Relaxed surfaces of ZnCuTe2 (R3m)

Miller indices refer to the conventional cell with roughly a = 4.2 Å, c = 20.8 Å. A slab's termination, or an adsorbate's site, needn't be the most stable one. Unless it was free, the lattice is the bulk crystal's, which may come from another functional.

A (10-11) slab (6 Cu, 12 Te and 6 Zn atoms), relaxed in r2SCAN with the first 8 atoms held:
24
Lattice="7.354 0 0 2.4086 8.0654 0 0 0 23.6984" pbc="T T F"
Te 3.678 1.098 10.72
Te 4.882 5.13 10.72
Zn 1.201 1.838 11.173
Zn 2.405 5.87 11.173
Te 7.247 0.032 12.535
Te 8.451 4.065 12.535
Cu 4.822 0.756 12.978
Cu 6.026 4.789 12.978
Te 4.053 3.881 7.02
Te 4.868 6.627 6.978
Zn 1.768 3.995 8.155
Zn 2.963 7.821 8.181
Te 7.371 2.207 8.817
Te 8.38 6.321 8.972
Cu 4.762 2.98 9.324
Cu 5.842 7.036 9.317
Te 4.678 3.002 14.174
Te 5.867 7.03 14.15
Cu 6.52 1.374 14.701
Cu 7.708 5.41 14.708
Zn 2.223 3.508 15.068
Zn 3.428 7.534 15.078
Te 0.923 1.725 16.425
Te 2.112 5.76 16.427

A (10-11) slab (6 Cu, 12 Te and 6 Zn atoms), relaxed in r2SCAN with the first 12 atoms held:
24
Lattice="7.354 0 0 2.4086 8.0654 0 0 0 23.6984" pbc="T T F"
Te 0.923 1.725 6.024
Te 2.112 5.76 6.022
Zn 2.223 3.508 7.381
Zn 3.428 7.534 7.37
Cu 6.52 1.374 7.748
Cu 7.708 5.41 7.74
Te 4.678 3.002 8.274
Te 5.867 7.03 8.298
Cu 4.822 0.756 9.47
Cu 6.026 4.789 9.47
Te 7.247 0.032 9.913
Te 8.451 4.065 9.913
Zn 1.27 1.792 11.295
Zn 2.451 5.828 11.266
Te 4.937 5.156 11.691
Te 3.76 1.157 11.811
Cu 5.896 7.048 13.127
Cu 4.857 3.047 13.156
Te 8.434 6.322 13.467
Te 7.432 2.232 13.643
Zn 1.841 4.011 14.309
Zn 2.996 7.838 14.271
Te 4.124 3.927 15.453
Te 4.92 6.67 15.468

A (10-11) slab with H added as an adsorbate (6 Cu, 1 H, 12 Te and 6 Zn atoms), relaxed in r2SCAN with the first 12 atoms held:
25
Lattice="7.354 0 0 2.4086 8.0654 0 0 0 23.6984" pbc="T T F"
Te 4.868 6.627 5.728
Te 4.053 3.881 5.77
Zn 1.768 3.995 6.905
Zn 2.963 7.821 6.931
Te 7.371 2.207 7.567
Te 8.38 6.321 7.722
Cu 4.762 2.98 8.074
Cu 5.842 7.036 8.067
Te 3.678 1.098 9.47
Te 4.882 5.13 9.47
Zn 1.201 1.838 9.923
Zn 2.405 5.87 9.923
Te 8.333 4.114 11.26
Te 7.256 0.044 11.358
Cu 4.801 0.864 11.717
Cu 5.908 4.966 11.773
Te 4.631 3.108 12.932
Te 5.968 7.137 13.077
Cu 6.449 1.444 13.471
Zn 2.09 3.289 13.542
Cu 7.791 5.352 13.484
Zn 3.505 7.712 13.833
Te 0.819 1.866 15.233
H 3.205 4.738 15.206
Te 2.077 5.972 15.282

A (10-11) slab with H added as an adsorbate (6 Cu, 1 H, 12 Te and 6 Zn atoms), relaxed in r2SCAN with the first 12 atoms held:
25
Lattice="7.354 0 0 2.4086 8.0654 0 0 0 23.6984" pbc="T T F"
Te 4.868 6.627 5.728
Te 4.053 3.881 5.77
Zn 1.768 3.995 6.905
Zn 2.963 7.821 6.931
Te 7.371 2.207 7.567
Te 8.38 6.321 7.722
Cu 4.762 2.98 8.074
Cu 5.842 7.036 8.067
Te 3.678 1.098 9.47
Te 4.882 5.13 9.47
Zn 1.201 1.838 9.923
Zn 2.405 5.87 9.923
Te 7.249 0.039 11.339
Te 8.402 4.094 11.331
Cu 4.819 0.88 11.7
Cu 5.943 4.924 11.752
Te 4.664 3.095 12.933
Te 5.929 7.151 12.983
Cu 6.468 1.426 13.47
Cu 7.765 5.48 13.498
Zn 2.165 3.418 13.714
Zn 3.486 7.697 13.786
H 8.063 6.241 14.965
Te 0.838 1.802 15.231
Te 2.39 5.71 15.21

A (10-11) slab with H added as an adsorbate (6 Cu, 1 H, 12 Te and 6 Zn atoms), relaxed in r2SCAN with the first 12 atoms held:
25
Lattice="7.354 0 0 2.4086 8.0654 0 0 0 23.6984" pbc="T T F"
Te 4.868 6.627 5.728
Te 4.053 3.881 5.77
Zn 1.768 3.995 6.905
Zn 2.963 7.821 6.931
Te 7.371 2.207 7.567
Te 8.38 6.321 7.722
Cu 4.762 2.98 8.074
Cu 5.842 7.036 8.067
Te 3.678 1.098 9.47
Te 4.882 5.13 9.47
Zn 1.201 1.838 9.923
Zn 2.405 5.87 9.923
Te 8.38 4.083 11.316
Te 7.31 0.021 11.351
Cu 4.822 0.675 11.689
Cu 5.973 4.963 11.734
Te 5.828 7.129 13.019
Te 4.64 3.169 13.124
Cu 6.478 1.378 13.386
Cu 7.69 5.521 13.446
Zn 2.023 3.532 13.816
Zn 3.367 7.577 13.942
H 5.059 3.575 14.687
Te 0.768 1.781 15.233
Te 2.039 5.771 15.232

A (10-11) slab (6 Cu, 12 Te and 6 Zn atoms), relaxed in r2SCAN with the first 12 atoms held:
24
Lattice="7.354 0 0 2.4086 8.0654 0 0 0 23.6984" pbc="T T F"
Te 4.868 6.627 5.728
Te 4.053 3.881 5.77
Zn 1.768 3.995 6.905
Zn 2.963 7.821 6.931
Te 7.371 2.207 7.567
Te 8.38 6.321 7.722
Cu 4.762 2.98 8.074
Cu 5.842 7.036 8.067
Te 3.678 1.098 9.47
Te 4.882 5.13 9.47
Zn 1.201 1.838 9.923
Zn 2.405 5.87 9.923
Te 7.25 0.043 11.339
Te 8.434 4.076 11.341
Cu 4.808 0.865 11.714
Cu 5.979 4.9 11.721
Te 4.672 3.088 12.937
Te 5.863 7.127 12.915
Cu 6.512 1.456 13.454
Cu 7.691 5.485 13.46
Zn 2.211 3.573 13.85
Zn 3.418 7.608 13.869
Te 0.895 1.8 15.208
Te 2.084 5.832 15.199

A (10-11) slab with CO added as an adsorbate (1 C, 6 Cu, 1 O, 12 Te and 6 Zn atoms), relaxed in r2SCAN with the first 12 atoms held:
26
Lattice="7.354 0 0 2.4086 8.0654 0 0 0 23.6984" pbc="T T F"
Te 4.868 6.627 5.728
Te 4.053 3.881 5.77
Zn 1.768 3.995 6.905
Zn 2.963 7.821 6.931
Te 7.371 2.207 7.567
Te 8.38 6.321 7.722
Cu 4.762 2.98 8.074
Cu 5.842 7.036 8.067
Te 3.678 1.098 9.47
Te 4.882 5.13 9.47
Zn 1.201 1.838 9.923
Zn 2.405 5.87 9.923
Te 7.242 0.048 11.324
Te 8.468 4.066 11.314
Cu 4.8 0.737 11.725
Cu 6.005 4.812 11.7
Te 5.863 7.032 12.897
Te 4.816 2.944 12.996
Cu 7.657 5.351 13.481
Zn 3.322 7.699 13.734
Zn 2.378 3.624 13.753
Cu 6.435 3.182 14.948
Te 2.114 5.863 15.122
Te 1.162 1.799 15.153
C 5.889 4.345 16.253
O 5.555 5.046 17.079

A (10-11) slab with CO added as an adsorbate (1 C, 6 Cu, 1 O, 12 Te and 6 Zn atoms), relaxed in r2SCAN with the first 12 atoms held:
26
Lattice="7.354 0 0 2.4086 8.0654 0 0 0 23.6984" pbc="T T F"
Te 4.868 6.627 5.728
Te 4.053 3.881 5.77
Zn 1.768 3.995 6.905
Zn 2.963 7.821 6.931
Te 7.371 2.207 7.567
Te 8.38 6.321 7.722
Cu 4.762 2.98 8.074
Cu 5.842 7.036 8.067
Te 3.678 1.098 9.47
Te 4.882 5.13 9.47
Zn 1.201 1.838 9.923
Zn 2.405 5.87 9.923
Te 7.25 0.041 11.322
Te 8.465 4.058 11.325
Cu 4.818 0.804 11.726
Cu 6.026 4.856 11.694
Te 5.89 7.078 12.875
Te 4.835 3.004 13.012
Cu 7.711 5.446 13.434
Zn 2.366 3.647 13.741
Zn 3.367 7.694 13.732
Cu 6.089 2.024 14.98
Te 2.128 5.882 15.123
Te 1.226 1.785 15.155
C 5.104 1.348 16.365
O 4.577 0.933 17.278

A (10-11) slab with CO added as an adsorbate (1 C, 6 Cu, 1 O, 12 Te and 6 Zn atoms), relaxed in r2SCAN with the first 12 atoms held:
26
Lattice="7.354 0 0 2.4086 8.0654 0 0 0 23.6984" pbc="T T F"
Te 4.868 6.627 5.728
Te 4.053 3.881 5.77
Zn 1.768 3.995 6.905
Zn 2.963 7.821 6.931
Te 7.371 2.207 7.567
Te 8.38 6.321 7.722
Cu 4.762 2.98 8.074
Cu 5.842 7.036 8.067
Te 3.678 1.098 9.47
Te 4.882 5.13 9.47
Zn 1.201 1.838 9.923
Zn 2.405 5.87 9.923
Te 7.254 0.037 11.312
Te 8.467 4.055 11.325
Cu 4.841 0.738 11.689
Cu 6.035 4.79 11.737
Te 4.738 2.937 12.895
Te 5.919 7.047 12.892
Zn 2.304 3.708 13.705
Zn 3.427 7.762 13.667
Cu 6.711 3.241 14.426
Cu 7.434 5.703 14.382
Te 1.264 1.806 15.166
Te 2.453 5.871 15.157
C 6.396 4.687 15.679
O 5.913 4.853 16.708

A (10-11) slab (6 Cu, 12 Te and 6 Zn atoms), relaxed in r2SCAN with the first 12 atoms held:
24
Lattice="7.354 0 0 2.4086 8.0654 0 0 0 23.6984" pbc="T T F"
Te 4.868 6.627 5.728
Te 4.053 3.881 5.77
Zn 1.768 3.995 6.905
Zn 2.963 7.821 6.931
Te 7.371 2.207 7.567
Te 8.38 6.321 7.722
Cu 4.762 2.98 8.074
Cu 5.842 7.036 8.067
Te 3.678 1.098 9.47
Te 4.882 5.13 9.47
Zn 1.201 1.838 9.923
Zn 2.405 5.87 9.923
Te 7.219 0.049 11.323
Te 8.438 4.07 11.351
Cu 4.767 0.749 11.717
Cu 5.965 4.825 11.754
Te 4.59 2.979 12.879
Te 5.782 7.1 12.898
Cu 7.006 3.197 13.502
Cu 7.731 5.642 13.473
Zn 3.312 7.793 13.766
Zn 2.322 3.737 14.005
Te 0.923 1.903 15.208
Te 2.102 6.014 15.228

A (0001) slab (2 Cu, 4 Te and 2 Zn atoms), relaxed in r2SCAN with the first 4 atoms held:
8
Lattice="4.2087 0 0 -2.1043 3.6448 0 0 0 25.5726" pbc="T T F"
Te 0 0 5.87
Zn 2.104 1.215 6.797
Te 2.104 1.215 9.465
Cu 0 2.43 10.252
Te 0 2.43 12.805
Zn 0 0 13.784
Te 0 0 16.427
Cu 2.104 1.215 16.653

A (0001) slab with H added as an adsorbate (6 Cu, 1 H, 12 Te and 6 Zn atoms), relaxed in r2SCAN with the first 12 atoms held:
25
Lattice="0 7.2896 0 -6.313 3.6448 0 0 0 25.5726" pbc="T T F"
Cu -2.104 1.215 6.415
Cu -4.209 4.86 6.415
Cu 0 4.86 6.415
Te 0 0 6.643
Te -2.104 3.645 6.643
Te -4.209 7.29 6.643
Zn 0 0 9.291
Zn -2.104 3.645 9.291
Zn -4.209 7.29 9.291
Te -4.209 2.43 10.252
Te 0 2.43 10.252
Te -2.104 6.075 10.252
Cu -4.224 2.439 12.817
Cu 0 2.412 12.817
Cu -2.089 6.083 12.817
Te -2.125 1.227 13.611
Te 0 4.836 13.611
Te -4.188 4.872 13.611
Zn -2.277 1.315 16.246
Zn 0 4.66 16.246
Zn -4.036 4.96 16.246
Te 0 0 16.873
Te -2.104 3.645 17.344
Te -4.209 7.29 17.344
H 0 0 18.535

A (0001) slab with H added as an adsorbate (6 Cu, 1 H, 12 Te and 6 Zn atoms), relaxed in r2SCAN with the first 12 atoms held:
25
Lattice="0 7.2896 0 -6.313 3.6448 0 0 0 25.5726" pbc="T T F"
Cu -2.104 1.215 6.415
Cu -4.209 4.86 6.415
Cu 0 4.86 6.415
Te 0 0 6.643
Te -2.104 3.645 6.643
Te -4.209 7.29 6.643
Zn 0 0 9.291
Zn -2.104 3.645 9.291
Zn -4.209 7.29 9.291
Te -4.209 2.43 10.252
Te 0 2.43 10.252
Te -2.104 6.075 10.252
Cu -0.012 2.453 12.818
Cu -2.092 6.098 12.818
Cu -4.209 9.682 12.81
Te -4.209 4.843 13.539
Te -2.092 1.227 13.639
Te -0.013 4.872 13.639
H -4.209 6.476 15.811
Zn -4.209 4.418 16.117
Zn -2.026 1.382 16.282
Zn -0.078 5.027 16.282
Te -4.209 7.427 17.207
Te -0.024 0.095 17.344
Te -2.08 3.74 17.344

A (0001) slab with CO added as an adsorbate (1 C, 6 Cu, 1 O, 12 Te and 6 Zn atoms), relaxed in r2SCAN with the first 12 atoms held:
26
Lattice="0 7.2896 0 -6.313 3.6448 0 0 0 25.5726" pbc="T T F"
Te 0 0 5.87
Te -2.104 3.645 5.87
Te -4.209 7.29 5.87
Zn -2.104 1.215 6.797
Zn -4.209 4.86 6.797
Zn 0 4.86 6.797
Te -2.104 1.215 9.465
Te -4.209 4.86 9.465
Te 0 4.86 9.465
Cu -4.209 2.43 10.252
Cu 0 2.43 10.252
Cu -2.104 6.075 10.252
Te -0.014 2.442 12.797
Te -2.09 6.086 12.797
Te -4.209 9.707 12.797
Zn -6.29 3.662 13.782
Zn -2.128 3.662 13.782
Zn -4.209 7.267 13.78
Te -6.243 3.692 16.401
Te -2.174 3.692 16.401
Te -4.209 7.217 16.399
Cu -2.104 1.222 16.57
Cu 0 4.867 16.57
Cu -4.209 4.869 17.421
C -4.209 4.872 19.255
O -4.209 4.872 20.39

A (0001) slab with CO added as an adsorbate (1 C, 6 Cu, 1 O, 12 Te and 6 Zn atoms), relaxed in r2SCAN with the first 12 atoms held:
26
Lattice="0 7.2896 0 -6.313 3.6448 0 0 0 25.5726" pbc="T T F"
Cu -2.104 1.215 6.415
Cu -4.209 4.86 6.415
Cu 0 4.86 6.415
Te 0 0 6.643
Te -2.104 3.645 6.643
Te -4.209 7.29 6.643
Zn 0 0 9.291
Zn -2.104 3.645 9.291
Zn -4.209 7.29 9.291
Te -4.209 2.43 10.252
Te 0 2.43 10.252
Te -2.104 6.075 10.252
Cu -4.04 2.484 12.767
Cu -6.184 6.198 12.767
Cu -1.958 6.162 12.875
Te -1.949 1.348 13.589
Te -4.165 4.887 13.637
Te -6.122 8.576 13.589
Zn -1.397 1.855 16.135
Zn -5.409 8.803 16.135
Te -5.253 4.26 16.225
Zn -3.067 5.522 16.938
Te -1.065 4.078 17.476
Te -3.317 7.978 17.476
C -0.095 7.252 19.568
O -0.447 7.052 20.618

A (0001) slab (6 Cu, 12 Te and 6 Zn atoms), relaxed in r2SCAN with the first 12 atoms held:
24
Lattice="0 7.2896 0 -6.313 3.6448 0 0 0 25.5726" pbc="T T F"
Te 0 0 5.87
Te -2.104 3.645 5.87
Te -4.209 7.29 5.87
Zn -2.104 1.215 6.797
Zn -4.209 4.86 6.797
Zn 0 4.86 6.797
Te -2.104 1.215 9.465
Te -4.209 4.86 9.465
Te 0 4.86 9.465
Cu -4.209 2.43 10.252
Cu 0 2.43 10.252
Cu -2.104 6.075 10.252
Te -4.209 2.431 12.8
Te -6.312 6.073 12.8
Te -2.105 6.073 12.8
Zn -2.103 3.643 13.79
Zn -4.209 7.291 13.789
Zn -0.002 7.288 13.79
Te 0 0.001 16.424
Te -2.105 3.645 16.424
Te -4.209 7.29 16.423
Cu -2.104 1.215 16.641
Cu 0 4.86 16.641
Cu -4.209 4.86 16.653
